Relaxed crystal structures

SrMg5Pt2 (Immm), relaxed in r2SCAN+rVV10:
{"group": "Immm", "cell": {"a": 4.302, "b": 8.096, "c": 10.273}, "sites": [["Sr", "2a", 0, 0, 0], ["Mg", "2d", 0.5, 0, 0.5], ["Mg", "8l", 0, 0.1831, 0.3314], ["Pt", "4j", 0.5, 0, 0.2482]]}

MgBeSi2As4 (I-4), relaxed in r2SCAN+rVV10:
{"group": "I-4", "cell": {"a": 5.563, "c": 10.851}, "sites": [["Mg", "2a", 0, 0, 0], ["Be", "2c", 0, 0.5, 0.25], ["Si", "2b", 0, 0, 0.5], ["Si", "2d", 0, 0.5, 0.75], ["As", "8g", 0.2297, 0.241, 0.3664]]}

KMg5Pt2 (Immm), relaxed in r2SCAN+rVV10:
{"group": "Immm", "cell": {"a": 4.366, "b": 7.89, "c": 10.978}, "sites": [["K", "2a", 0, 0, 0], ["Mg", "2d", 0.5, 0, 0.5], ["Mg", "8l", 0, 0.1865, 0.3278], ["Pt", "4j", 0.5, 0, 0.269]]}

MgHgSi2As4 (I-42m), relaxed in r2SCAN+rVV10:
{"group": "I-42m", "cell": {"a": 5.522, "c": 12.266}, "sites": [["Mg", "2a", 0, 0, 0], ["Hg", "2b", 0, 0, 0.5], ["Si", "4d", 0, 0.5, 0.25], ["As", "8i", 0.2444, 0.2444, 0.138]]}
